Relaxed structures: amorphous Tm0.9Ti0.1O1.55 on GaN

The learned potential PET-MAD made the insulator by melting and quenching. DFT then relaxed each cell, the stacks only partly.

A periodic stack with two interfaces, and hydrogen caps where the channel is cut (Ga120H18N120O71Ti4Tm36), relaxed in r2SCAN:
369
Lattice="9.5674 5.5237 0 -9.5674 5.5237 0 0 0 45.4008" pbc="T T T"
Ga 9.462 5.533 0.022
Ga 1.548 2.647 0.053
Ga -1.678 2.849 0.056
Ga 4.711 2.815 0.07
Ga -6.262 5.535 0.145
Ga 0.025 5.521 0.147
N -7.988 4.703 0.614
N 4.75 4.662 0.634
N 6.334 7.35 0.644
N -3.235 7.396 0.601
N 0.001 7.408 0.621
N 3.108 7.404 0.634
N -1.653 10.087 0.606
N -0.104 1.844 0.656
N 3.178 1.845 0.722
N -4.718 4.547 0.668
N 1.62 4.531 0.652
N -1.617 4.669 0.694
Ga -0.016 1.842 2.605
Ga 3.188 1.847 2.641
Ga -7.977 4.615 2.589
Ga -4.763 4.588 2.606
Ga -1.604 4.612 2.621
Ga 1.608 4.591 2.602
Ga 4.781 4.617 2.59
Ga -3.19 7.367 2.571
Ga 0.001 7.382 2.581
Ga 3.178 7.373 2.581
Ga 6.368 7.36 2.586
Ga -1.608 10.117 2.575
N 0 0 3.237
N -4.784 2.762 3.237
N -1.595 2.762 3.237
N 1.595 2.762 3.237
N 4.784 2.762 3.237
N -6.378 5.524 3.237
N -3.189 5.524 3.237
N 0 5.524 3.237
N 3.189 5.524 3.237
N 6.378 5.524 3.237
N -1.595 8.286 3.237
N 1.595 8.286 3.237
Ga 0 0 5.194
Ga -4.784 2.762 5.194
Ga -1.595 2.762 5.194
Ga 1.595 2.762 5.194
Ga 4.784 2.762 5.194
Ga -6.378 5.524 5.194
Ga -3.189 5.524 5.194
Ga 0 5.524 5.194
Ga 3.189 5.524 5.194
Ga 6.378 5.524 5.194
Ga -1.595 8.286 5.194
Ga 1.595 8.286 5.194
N -3.189 1.841 5.835
N 0 1.841 5.835
N 3.189 1.841 5.835
N -7.973 4.603 5.835
N -4.784 4.603 5.835
N -1.595 4.603 5.835
N 1.595 4.603 5.835
N 4.784 4.603 5.835
N 7.973 4.603 5.835
N -3.189 7.365 5.835
N 0 7.365 5.835
N 3.189 7.365 5.835
Ga -3.189 1.841 7.792
Ga 0 1.841 7.792
Ga 3.189 1.841 7.792
Ga -7.973 4.603 7.792
Ga -4.784 4.603 7.792
Ga -1.595 4.603 7.792
Ga 1.595 4.603 7.792
Ga 4.784 4.603 7.792
Ga 7.973 4.603 7.792
Ga -3.189 7.365 7.792
Ga 0 7.365 7.792
Ga 3.189 7.365 7.792
N 0 0 8.432
N -4.784 2.762 8.432
N -1.595 2.762 8.432
N 1.595 2.762 8.432
N 4.784 2.762 8.432
N -6.378 5.524 8.432
N -3.189 5.524 8.432
N 0 5.524 8.432
N 3.189 5.524 8.432
N 6.378 5.524 8.432
N -1.595 8.286 8.432
N 1.595 8.286 8.432
Ga 0 0 10.389
Ga -4.784 2.762 10.389
Ga -1.595 2.762 10.389
Ga 1.595 2.762 10.389
Ga 4.784 2.762 10.389
Ga -6.378 5.524 10.389
Ga -3.189 5.524 10.389
Ga 0 5.524 10.389
Ga 3.189 5.524 10.389
Ga 6.378 5.524 10.389
Ga -1.595 8.286 10.389
Ga 1.595 8.286 10.389
N -3.189 1.841 11.029
N 0 1.841 11.029
N 3.189 1.841 11.029
N -7.973 4.603 11.029
N -4.784 4.603 11.029
N -1.595 4.603 11.029
N 1.595 4.603 11.029
N 4.784 4.603 11.029
N 7.973 4.603 11.029
N -3.189 7.365 11.029
N 0 7.365 11.029
N 3.189 7.365 11.029
H -3.189 1.841 12.049
H 0 1.841 12.049
H 3.189 1.841 12.049
H -7.973 4.603 12.049
H -1.595 4.603 12.049
H 4.784 4.603 12.049
H -3.189 7.365 12.049
H 0 7.365 12.049
H 3.189 7.365 12.049
H -3.189 1.841 16.009
H 0 1.841 16.009
H 3.189 1.841 16.009
H -7.973 4.603 16.009
H -1.595 4.603 16.009
H 4.784 4.603 16.009
H -3.189 7.365 16.009
H 0 7.365 16.009
H 3.189 7.365 16.009
N -3.189 1.841 17.029
N 0 1.841 17.029
N 3.189 1.841 17.029
N -7.973 4.603 17.029
N -4.784 4.603 17.029
N -1.595 4.603 17.029
N 1.595 4.603 17.029
N 4.784 4.603 17.029
N 7.973 4.603 17.029
N -3.189 7.365 17.029
N 0 7.365 17.029
N 3.189 7.365 17.029
Ga 0 0 17.669
Ga -4.784 2.762 17.669
Ga -1.595 2.762 17.669
Ga 1.595 2.762 17.669
Ga 4.784 2.762 17.669
Ga -6.378 5.524 17.669
Ga -3.189 5.524 17.669
Ga 0 5.524 17.669
Ga 3.189 5.524 17.669
Ga 6.378 5.524 17.669
Ga -1.595 8.286 17.669
Ga 1.595 8.286 17.669
N 0 0 19.626
N -4.784 2.762 19.626
N -1.595 2.762 19.626
N 1.595 2.762 19.626
N 4.784 2.762 19.626
N -6.378 5.524 19.626
N -3.189 5.524 19.626
N 0 5.524 19.626
N 3.189 5.524 19.626
N 6.378 5.524 19.626
N -1.595 8.286 19.626
N 1.595 8.286 19.626
Ga -3.189 1.841 20.266
Ga 0 1.841 20.266
Ga 3.189 1.841 20.266
Ga -7.973 4.603 20.266
Ga -4.784 4.603 20.266
Ga -1.595 4.603 20.266
Ga 1.595 4.603 20.266
Ga 4.784 4.603 20.266
Ga 7.973 4.603 20.266
Ga -3.189 7.365 20.266
Ga 0 7.365 20.266
Ga 3.189 7.365 20.266
N -3.189 1.841 22.223
N 0 1.841 22.223
N 3.189 1.841 22.223
N -7.973 4.603 22.223
N -4.784 4.603 22.223
N -1.595 4.603 22.223
N 1.595 4.603 22.223
N 4.784 4.603 22.223
N 7.973 4.603 22.223
N -3.189 7.365 22.223
N 0 7.365 22.223
N 3.189 7.365 22.223
Ga 0 0 22.863
Ga -4.784 2.762 22.863
Ga -1.595 2.762 22.863
Ga 1.595 2.762 22.863
Ga 4.784 2.762 22.863
Ga -6.378 5.524 22.863
Ga -3.189 5.524 22.863
Ga 0 5.524 22.863
Ga 3.189 5.524 22.863
Ga 6.378 5.524 22.863
Ga -1.595 8.286 22.863
Ga 1.595 8.286 22.863
N 0 0 24.82
N -4.784 2.762 24.82
N -1.595 2.762 24.82
N 1.595 2.762 24.82
N 4.784 2.762 24.82
N -6.378 5.524 24.82
N -3.189 5.524 24.82
N 0 5.524 24.82
N 3.189 5.524 24.82
N 6.378 5.524 24.82
N -1.595 8.286 24.82
N 1.595 8.286 24.82
Ga 0.003 1.841 25.441
Ga -3.191 1.843 25.461
Ga -7.96 4.606 25.491
Ga -4.788 4.595 25.502
Ga -1.591 4.601 25.459
Ga 1.596 4.596 25.461
Ga 4.781 4.601 25.462
Ga -6.375 7.363 25.483
Ga -3.189 7.358 25.47
Ga 0.014 7.374 25.471
Ga 3.19 7.371 25.475
Ga -1.593 10.126 25.451
N -3.159 1.829 27.407
N 0.02 1.826 27.367
N 3.21 1.856 27.436
N -1.556 4.575 27.406
N 1.596 4.569 27.407
N 4.785 4.601 27.402
N -3.174 7.319 27.413
N 0.061 7.387 27.422
N 3.203 7.37 27.405
N -1.576 10.112 27.381
N -7.92 4.634 27.453
N -4.778 4.56 27.465
Ga -1.563 2.722 28.002
Ga 1.588 2.735 28.042
Ga -9.548 5.513 27.998
Ga 0.028 5.536 28.009
Ga 3.177 5.523 28.015
Ga 6.395 5.505 28.012
Ga -1.569 8.265 28.015
Ga -3.166 5.459 28.056
Ga 4.819 8.216 28.115
Ga -4.744 8.293 28.057
Ga 1.65 8.329 28.115
Ga -6.325 5.568 28.162
O -0.134 0.114 29.829
O 6.337 5.465 29.835
O 3.018 5.604 29.831
O -1.657 8.294 29.826
O 1.458 2.478 29.918
O -1.354 2.649 29.882
O -2.961 5.308 29.886
O 0.071 5.618 29.855
O -4.681 8.241 29.897
O -6.115 5.695 30.006
O 4.82 7.991 29.957
O 1.844 8.461 29.981
Ti -0.049 1.754 30.846
Tm -5.946 3.817 30.949
Tm -3.139 7.153 30.918
Tm -1.246 4.538 31.005
Tm 7.85 4.625 30.977
Tm 1.56 6.621 31.006
Tm 4.677 5.909 31.112
Tm 3.218 2.302 31.167
O -0.686 0.573 32.243
O -0.166 3.108 32.189
O 3.418 4.23 32.161
O -2.03 8.43 32.318
O 3.279 7.095 32.385
O -2.13 5.767 32.541
O 6.107 5.077 32.633
O -7.392 6.63 32.68
O -4.534 7.484 32.762
O 0.717 5.817 32.913
O -5.138 4.062 32.971
O 1.024 8.608 33.369
Ti -3.47 9.031 33.444
Tm -8.762 5.225 33.453
Tm -0.733 7.258 33.649
Tm 2.505 5.072 33.763
Tm -3.46 4.896 33.899
Tm 3.077 8.394 34.122
Tm -0.338 2.72 34.273
Tm -6.202 7.075 34.449
O -2.5 3.144 34.677
O -2.063 8.838 34.729
O 1.921 3.243 34.799
O -7.065 4.867 34.903
O 4.865 3.371 35.094
O 0.121 0.832 35.197
O -4.439 6.093 35.393
O 3.49 6.373 35.383
O -1.508 6.22 35.464
Tm -3.076 7.642 36.127
O -0.25 3.89 36.162
Tm -3.23 2.417 36.536
Tm -8.341 5.091 36.593
Tm 4.642 4.709 36.716
O -5.156 3.285 36.753
O -6.845 6.813 36.818
Tm 1.543 3.102 36.983
Ti -1.312 5.145 37.013
O 1.218 8.416 37.04
Tm -5.166 5.394 37.31
Tm 2.929 7.304 37.307
O 5.998 6.108 37.556
O 2.738 4.779 37.701
O -2.996 6.127 37.661
O -2.272 3.667 37.851
O -3.533 8.897 37.897
O -0.305 10.735 38.207
O -0.329 5.647 38.464
O -7.205 4.795 38.614
Tm 7.32 4.901 38.917
O 0.601 2.827 39.005
Tm 0.723 8.526 39.219
O 2.363 7.159 39.37
O -4.921 5.923 39.458
Tm -3.093 7.255 39.508
Tm 1.606 5.142 39.599
Tm 0.628 0.815 39.723
Tm -1.454 3.901 39.836
O -1.379 8.614 39.845
Ti -6.296 5.044 40.208
O 8.379 5.722 40.748
O -2.574 5.543 40.868
O 1.259 10.048 40.94
O -2.602 2.588 41.043
O 2.993 4.771 41.14
O -3.957 8.49 41.139
O -5.625 3.718 41.239
O 0.128 4.525 41.184
O -6.777 6.563 41.221
O 0.521 7.411 41.406
Tm -0.553 9.241 41.985
Tm 2.699 7.628 42.227
Tm 4.786 4.574 42.323
Tm -1.065 6.15 42.342
Tm -3.684 3.804 42.406
Tm -4.699 6.895 42.392
Tm -1.785 1.26 42.553
Tm 1.579 4.154 42.704
Tm -7.766 5.621 42.911
O 6.343 5.541 43.46
O 9.28 5.469 43.516
O -3.147 5.689 43.483
O 3.064 5.654 43.522
O -1.513 8.05 43.452
O 4.544 8.1 43.522
O 1.588 8.864 43.523
O 1.454 2.228 43.619
O 4.434 2.988 43.632
O -2.005 3.026 43.659
O -5.883 5.652 43.739
O 0.184 5.322 43.759
Ga -1.619 8.252 45.295
Ga 1.558 8.387 45.346
Ga 6.344 5.532 45.362
Ga -3.192 5.554 45.361
Ga 3.143 5.574 45.385
Ga 4.732 8.236 45.352

A periodic stack with two interfaces, and hydrogen caps where the channel is cut (Ga120H18N120O71Ti4Tm36), relaxed in r2SCAN:
369
Lattice="9.5674 5.5237 0 -9.5674 5.5237 0 0 0 45.0161" pbc="T T T"
Ga 4.745 2.741 0.002
Ga 1.519 8.263 0.019
Ga -0.08 5.519 0.08
Ga 3.155 5.519 0.338
N -0.033 1.849 0.642
N 3.144 1.821 0.622
N 1.554 4.584 0.636
N 7.927 4.599 0.646
N 3.158 7.375 0.64
N 6.346 7.361 0.625
N 1.537 10.109 0.622
N -4.836 4.605 0.65
N -1.665 4.591 0.668
N 4.753 4.592 0.654
N -3.229 7.365 0.663
N -0.064 7.366 0.662
Ga -3.189 1.842 2.575
Ga -0.007 1.841 2.578
Ga -7.982 4.609 2.578
Ga -4.789 4.609 2.584
Ga -1.614 4.597 2.6
Ga 1.573 4.585 2.624
Ga 4.802 4.591 2.626
Ga -6.385 7.36 2.574
Ga -3.188 7.362 2.591
Ga -0.014 7.372 2.599
Ga 3.189 7.39 2.624
Ga -1.595 10.125 2.58
N 0 0 3.237
N -4.784 2.762 3.237
N -1.595 2.762 3.237
N 1.595 2.762 3.237
N 4.784 2.762 3.237
N -6.378 5.524 3.237
N -3.189 5.524 3.237
N 0 5.524 3.237
N 3.189 5.524 3.237
N 6.378 5.524 3.237
N -1.595 8.286 3.237
N 1.595 8.286 3.237
Ga 0 0 5.194
Ga -4.784 2.762 5.194
Ga -1.595 2.762 5.194
Ga 1.595 2.762 5.194
Ga 4.784 2.762 5.194
Ga -6.378 5.524 5.194
Ga -3.189 5.524 5.194
Ga 0 5.524 5.194
Ga 3.189 5.524 5.194
Ga 6.378 5.524 5.194
Ga -1.595 8.286 5.194
Ga 1.595 8.286 5.194
N -3.189 1.841 5.835
N 0 1.841 5.835
N 3.189 1.841 5.835
N -7.973 4.603 5.835
N -4.784 4.603 5.835
N -1.595 4.603 5.835
N 1.595 4.603 5.835
N 4.784 4.603 5.835
N 7.973 4.603 5.835
N -3.189 7.365 5.835
N 0 7.365 5.835
N 3.189 7.365 5.835
Ga -3.189 1.841 7.792
Ga 0 1.841 7.792
Ga 3.189 1.841 7.792
Ga -7.973 4.603 7.792
Ga -4.784 4.603 7.792
Ga -1.595 4.603 7.792
Ga 1.595 4.603 7.792
Ga 4.784 4.603 7.792
Ga 7.973 4.603 7.792
Ga -3.189 7.365 7.792
Ga 0 7.365 7.792
Ga 3.189 7.365 7.792
N 0 0 8.432
N -4.784 2.762 8.432
N -1.595 2.762 8.432
N 1.595 2.762 8.432
N 4.784 2.762 8.432
N -6.378 5.524 8.432
N -3.189 5.524 8.432
N 0 5.524 8.432
N 3.189 5.524 8.432
N 6.378 5.524 8.432
N -1.595 8.286 8.432
N 1.595 8.286 8.432
Ga 0 0 10.389
Ga -4.784 2.762 10.389
Ga -1.595 2.762 10.389
Ga 1.595 2.762 10.389
Ga 4.784 2.762 10.389
Ga -6.378 5.524 10.389
Ga -3.189 5.524 10.389
Ga 0 5.524 10.389
Ga 3.189 5.524 10.389
Ga 6.378 5.524 10.389
Ga -1.595 8.286 10.389
Ga 1.595 8.286 10.389
N -3.189 1.841 11.029
N 0 1.841 11.029
N 3.189 1.841 11.029
N -7.973 4.603 11.029
N -4.784 4.603 11.029
N -1.595 4.603 11.029
N 1.595 4.603 11.029
N 4.784 4.603 11.029
N 7.973 4.603 11.029
N -3.189 7.365 11.029
N 0 7.365 11.029
N 3.189 7.365 11.029
H -3.189 1.841 12.049
H 0 1.841 12.049
H 3.189 1.841 12.049
H -7.973 4.603 12.049
H -1.595 4.603 12.049
H 4.784 4.603 12.049
H -3.189 7.365 12.049
H 0 7.365 12.049
H 3.189 7.365 12.049
H -3.189 1.841 16.009
H 0 1.841 16.009
H 3.189 1.841 16.009
H -7.973 4.603 16.009
H -1.595 4.603 16.009
H 4.784 4.603 16.009
H -3.189 7.365 16.009
H 0 7.365 16.009
H 3.189 7.365 16.009
N -3.189 1.841 17.029
N 0 1.841 17.029
N 3.189 1.841 17.029
N -7.973 4.603 17.029
N -4.784 4.603 17.029
N -1.595 4.603 17.029
N 1.595 4.603 17.029
N 4.784 4.603 17.029
N 7.973 4.603 17.029
N -3.189 7.365 17.029
N 0 7.365 17.029
N 3.189 7.365 17.029
Ga 0 0 17.669
Ga -4.784 2.762 17.669
Ga -1.595 2.762 17.669
Ga 1.595 2.762 17.669
Ga 4.784 2.762 17.669
Ga -6.378 5.524 17.669
Ga -3.189 5.524 17.669
Ga 0 5.524 17.669
Ga 3.189 5.524 17.669
Ga 6.378 5.524 17.669
Ga -1.595 8.286 17.669
Ga 1.595 8.286 17.669
N 0 0 19.626
N -4.784 2.762 19.626
N -1.595 2.762 19.626
N 1.595 2.762 19.626
N 4.784 2.762 19.626
N -6.378 5.524 19.626
N -3.189 5.524 19.626
N 0 5.524 19.626
N 3.189 5.524 19.626
N 6.378 5.524 19.626
N -1.595 8.286 19.626
N 1.595 8.286 19.626
Ga -3.189 1.841 20.266
Ga 0 1.841 20.266
Ga 3.189 1.841 20.266
Ga -7.973 4.603 20.266
Ga -4.784 4.603 20.266
Ga -1.595 4.603 20.266
Ga 1.595 4.603 20.266
Ga 4.784 4.603 20.266
Ga 7.973 4.603 20.266
Ga -3.189 7.365 20.266
Ga 0 7.365 20.266
Ga 3.189 7.365 20.266
N -3.189 1.841 22.223
N 0 1.841 22.223
N 3.189 1.841 22.223
N -7.973 4.603 22.223
N -4.784 4.603 22.223
N -1.595 4.603 22.223
N 1.595 4.603 22.223
N 4.784 4.603 22.223
N 7.973 4.603 22.223
N -3.189 7.365 22.223
N 0 7.365 22.223
N 3.189 7.365 22.223
Ga 0 0 22.863
Ga -4.784 2.762 22.863
Ga -1.595 2.762 22.863
Ga 1.595 2.762 22.863
Ga 4.784 2.762 22.863
Ga -6.378 5.524 22.863
Ga -3.189 5.524 22.863
Ga 0 5.524 22.863
Ga 3.189 5.524 22.863
Ga 6.378 5.524 22.863
Ga -1.595 8.286 22.863
Ga 1.595 8.286 22.863
N 0 0 24.82
N -4.784 2.762 24.82
N -1.595 2.762 24.82
N 1.595 2.762 24.82
N 4.784 2.762 24.82
N -6.378 5.524 24.82
N -3.189 5.524 24.82
N 0 5.524 24.82
N 3.189 5.524 24.82
N 6.378 5.524 24.82
N -1.595 8.286 24.82
N 1.595 8.286 24.82
Ga -1.582 10.128 25.446
Ga 0.006 1.847 25.491
Ga -3.183 1.851 25.457
Ga -7.964 4.6 25.493
Ga -4.785 4.608 25.48
Ga -1.591 4.603 25.471
Ga 1.598 4.604 25.47
Ga 4.79 4.602 25.453
Ga -6.38 7.363 25.477
Ga -3.181 7.367 25.473
Ga 0.002 7.363 25.459
Ga 3.196 7.366 25.45
N -3.147 1.869 27.391
N -4.763 4.624 27.445
N -1.566 4.608 27.411
N 1.639 4.621 27.419
N 4.846 4.606 27.393
N -6.359 7.366 27.427
N -3.139 7.378 27.422
N 0.024 7.356 27.386
N 3.25 7.361 27.373
N -1.519 10.147 27.378
N 0.049 1.864 27.461
N -7.925 4.584 27.462
Ga -4.749 2.767 28.037
Ga -3.148 5.532 28.038
Ga 3.252 5.534 28.001
Ga 6.458 5.538 27.963
Ga -4.753 8.296 28.033
Ga -1.523 8.313 28.039
Ga -1.573 2.777 28.09
Ga 1.655 2.803 28.096
Ga -9.511 5.534 28.05
Ga -6.348 5.543 28.117
Ga 0.028 5.537 28.054
Ga 1.638 8.207 28.055
O 3.407 5.528 29.846
O 6.639 5.672 29.789
O 1.695 8.001 29.845
O -4.784 8.158 29.844
O -4.676 2.725 29.889
O -1.446 2.871 29.927
O -3.12 5.519 29.911
O 0.061 5.46 29.88
O -9.401 5.57 29.949
O -1.529 8.505 29.863
O 1.764 2.891 29.977
O -6.365 5.52 30.02
Tm 5.018 6.378 30.813
Tm -3.08 7.524 30.943
Tm 1.659 9.687 30.908
Tm 0.106 1.974 31.037
Tm -1.482 4.67 31.138
Tm 8.006 4.722 31.126
Tm 1.75 5.147 31.102
Tm -4.698 4.472 31.175
Tm 3.353 2.011 31.28
O 6.366 3.852 32.131
O -4.561 6.441 32.247
O -6.366 3.761 32.332
O 0.24 3.866 32.271
O -1.707 6.515 32.351
O -1.198 0.942 32.526
O -3.068 3.885 32.538
O 3.204 3.881 32.474
O 0.11 9.484 32.477
O 1.64 1.343 32.637
O 1.579 6.573 32.82
O 5.013 6.701 32.973
Tm -0.208 7.525 33.416
Tm 3.212 7.664 33.551
Tm -2.6 1.959 33.771
Tm 1.601 3.324 33.883
Tm 5.258 4.154 33.854
Tm -9.133 5.634 33.897
Tm -3.191 5.816 33.921
O -3.551 7.893 34.788
O 0.047 2.077 35.02
O 6.558 5.607 34.961
O -1.126 6.402 35.094
O 3.451 3.392 35.166
O -2.575 3.56 35.251
O 0.206 8.799 35.288
O -4.671 5.387 35.396
O 3.122 8.436 35.5
O -7.835 5.426 35.651
O 1.347 4.652 35.786
Tm -0.846 4.456 36.128
Tm -5.027 7.274 36.161
Tm -4.432 3.546 36.417
Ti 1.833 9.303 36.531
Ti -0.819 7.752 36.553
Ti 2.799 4.097 36.831
Tm 0.613 1.402 37.01
Tm 6.528 5.353 37.041
O 4.72 3.945 37.375
O 2.549 2.429 37.54
O 5.315 7.022 37.484
O -1.734 8.992 37.508
O -1.353 6.114 37.625
O 0.756 7.79 37.567
O -1.294 0.931 37.854
O -6.14 3.701 37.881
O -0.049 3.652 37.963
O -8.408 5.034 38.028
O -4.764 6.489 38.212
O -3.225 3.915 38.275
O 2.573 5.205 38.558
Tm 0.412 5.867 38.861
Tm -1.542 2.663 39.14
Tm -6.579 5.339 39.16
Tm -2.892 5.869 39.166
Tm 4.819 8.06 39.215
Tm 4.278 2.8 39.253
Tm -0.324 9.48 39.289
O -0.411 7.458 40.067
Ti 3.006 5.525 40.335
O -1.611 4.611 40.542
O -6.536 7.066 40.532
O -3.697 7.481 40.534
O -3.119 2.081 40.585
O 3.289 7.287 40.566
O -4.968 4.509 40.666
O 4.392 4.45 40.708
O 7.768 4.662 40.651
O 1.564 10.04 40.672
O -0.195 1.96 40.795
O 1.287 5.295 40.902
Tm 1.368 0.876 41.882
Tm 6.277 3.679 41.908
Tm 7.753 6.385 41.922
Tm -3.257 3.769 41.996
Tm 0.053 3.835 41.972
Tm 2.968 8.947 42.001
Tm -4.966 6.517 42.053
Tm -0.19 7.237 42.162
O 1.477 2.712 43.123
O -1.667 2.835 43.139
O -6.573 5.428 43.123
O -0.166 0.148 43.173
O -4.864 2.887 43.169
O 6.305 5.437 43.176
O -3.429 5.532 43.181
O 1.478 8.059 43.201
O -4.783 8.252 43.207
O -1.727 8.258 43.15
O -0.194 5.475 43.289
Ga 1.562 2.728 44.95
Ga -4.797 2.775 44.988
Ga -1.622 2.765 45.008
Ga -6.435 5.493 45.005
Ga -3.239 5.539 45.006
Ga 6.345 5.522 44.988
Ga 9.502 5.525 44.981
Ga -1.667 8.295 44.992
